Relaxed surfaces of RhCo3In4 (Im-3m)

Miller indices refer to the conventional cell with roughly a = 6.3 Å. A slab's termination, or an adsorbate's site, needn't be the most stable one. Unless it was free, the lattice is the bulk crystal's, which may come from another functional.

A (110) slab (9 Co, 12 In and 3 Rh atoms, net moment 4.6 μB), relaxed in r2SCAN with the first 8 atoms held:
24
Lattice="5.4861 0 0 -1.7731 5.1916 0 0 0 25.4957" pbc="T T F"
Co 0 0 11.632
In 2.743 0 11.632
In -0.887 2.596 11.632
Rh 1.857 2.596 11.632
In 0.928 1.298 13.863
Co 3.671 1.298 13.863
Co 0.042 3.894 13.863
In 2.785 3.894 13.863
In 2.743 0 6.998
In -0.887 2.596 6.998
Rh 0 0 7.281
Co 1.857 2.596 7.28
In 0.922 1.289 9.41
Co 3.67 1.299 9.398
Co 0.043 3.893 9.398
In 2.791 3.903 9.41
Rh 0 0 16.11
In 2.743 0 16.077
In -0.887 2.596 16.077
Co 1.857 2.596 16.093
Co 3.678 1.293 18.246
Co 0.035 3.899 18.246
In 0.934 1.306 18.487
In 2.779 3.886 18.487

A (211) slab (12 Co, 16 In and 4 Rh atoms, net moment 6.4 μB), relaxed in r2SCAN with the first 12 atoms held:
32
Lattice="5.4861 0 0 0.0835 8.9753 0 0 0 24.6646" pbc="T T F"
In 2.743 4.437 11.042
Rh 5.486 4.437 11.042
In 2.785 8.925 11.042
Co 5.528 8.925 11.042
In 0.887 2.185 12.332
Co 3.63 2.185 12.332
In 0.928 6.672 12.332
Co 3.671 6.672 12.332
Co 1.815 4.42 13.623
In 4.558 4.42 13.623
Rh 1.857 8.908 13.623
In 4.6 8.908 13.623
In 2.826 2.248 7.173
Co 0.105 2.245 7.461
In 1.052 4.573 8.303
In 1.022 8.832 8.325
Co 3.793 4.398 8.516
Rh 3.667 0.068 8.563
In 4.603 6.702 9.585
Co 1.84 2.217 9.789
Co 1.889 6.688 9.771
In 4.6 2.179 9.854
In 2.726 6.62 14.751
Co 5.38 2.181 14.915
Co 5.489 6.659 14.882
In 2.695 2.16 15.121
Rh 3.566 4.536 16.113
Co 3.513 8.697 16.174
In 0.701 0.044 16.342
In 0.827 4.316 16.349
Co 1.967 6.762 17.185
In 4.642 6.656 17.539

A (321) slab (21 Co, 28 In and 7 Rh atoms, net moment 11.2 μB), relaxed in r2SCAN with the first 24 atoms held:
56
Lattice="5.4861 0 0 -1.6896 13.7248 0 0 0 26.9996" pbc="T T F"
Rh 0 2.902 11.39
In 2.743 2.902 11.39
In -0.845 9.764 11.39
Co 1.898 9.764 11.39
In 0.887 0.447 12.234
Co 3.63 0.447 12.234
Co 0.042 7.309 12.234
In 2.785 7.309 12.234
In 0.928 4.854 13.078
Co 3.671 4.854 13.078
Rh 0.083 11.717 13.078
In 2.826 11.717 13.078
Co 1.815 2.4 13.922
In 4.558 2.4 13.922
In 0.97 9.262 13.922
Co 3.713 9.262 13.922
Rh 1.857 6.807 14.766
In 4.6 6.807 14.766
In 1.012 13.67 14.766
Co 3.755 13.67 14.766
Co 0 4.352 15.61
In 2.743 4.352 15.61
In -0.845 11.215 15.61
Co 1.898 11.215 15.61
In 2.876 1.379 7.19
Co 0.146 1.398 7.466
In -0.734 12.609 7.887
Rh 2.006 12.671 8.14
In 1.044 3.528 8.717
In 2.867 10.179 8.686
Co 3.776 3.296 8.894
Co 0.155 10.263 8.978
In 0.987 7.743 9.547
Co 1.87 0.94 9.755
In 4.619 0.863 9.791
Rh 3.719 7.881 9.8
In 4.6 5.394 10.378
Co 1.885 5.352 10.548
In 1.033 12.208 10.563
Co 3.765 12.18 10.555
In 0.839 1.913 16.46
Rh 3.578 1.922 16.453
Co 0.012 8.759 16.47
In 2.808 8.727 16.649
In 2.817 13.209 17.148
Co 3.701 6.218 17.246
Co 0.087 13.199 17.262
In 0.913 6.379 17.445
Co 1.706 3.894 18.051
Rh 3.625 10.886 18.075
In 4.484 3.894 18.33
In 0.891 10.627 18.262
Co 5.244 1.351 18.923
In 2.512 1.551 19.136
Co 1.969 12.872 19.535
In -0.84 12.733 19.85

A (111) slab (18 Co, 24 In and 6 Rh atoms, net moment 9.2 μB), relaxed in r2SCAN with the first 20 atoms held:
48
Lattice="8.9246 0 0 4.4623 7.7879 0 0 0 25.3115" pbc="T T F"
Rh 4.462 2.674 10.827
Co 8.925 2.674 10.827
Co 6.693 6.568 10.827
Co 11.156 6.568 10.827
In 4.462 0.088 11.741
In 8.925 0.088 11.741
In 6.693 3.982 11.741
In 11.156 3.982 11.741
Co 2.231 1.396 12.656
Co 6.693 1.396 12.656
Co 4.462 5.29 12.656
Rh 8.925 5.29 12.656
In 4.462 2.704 13.57
In 8.925 2.704 13.57
In 6.693 6.598 13.57
In 11.156 6.598 13.57
Co 4.462 0.118 14.484
Rh 8.925 0.118 14.484
Co 6.693 4.012 14.484
Co 11.156 4.012 14.484
Co 6.684 1.403 7.527
In 9.049 2.66 7.944
In 4.333 2.654 7.95
In 11.147 6.476 7.997
In 6.699 6.597 8.047
Co 6.711 3.836 8.942
Co 4.518 0.068 9.042
Rh 8.865 0.083 9.031
Co 11.139 3.946 9.044
In 2.236 1.361 9.826
In 4.475 5.246 9.79
In 8.909 5.253 9.792
In 6.695 1.36 10.06
In 2.243 1.43 15.268
In 4.453 5.304 15.284
In 8.948 5.309 15.344
In 6.666 1.438 15.502
Co 8.952 2.686 16.316
Rh 4.328 2.803 16.416
Co 11.188 6.608 16.352
Co 6.739 6.694 16.581
In 8.805 0.184 17.404
In 6.681 3.845 17.422
In 4.672 0.267 17.476
In 10.97 4.1 17.456
Co 2.231 1.416 17.787
Co 4.415 5.307 17.811
Rh 8.681 5.491 17.854
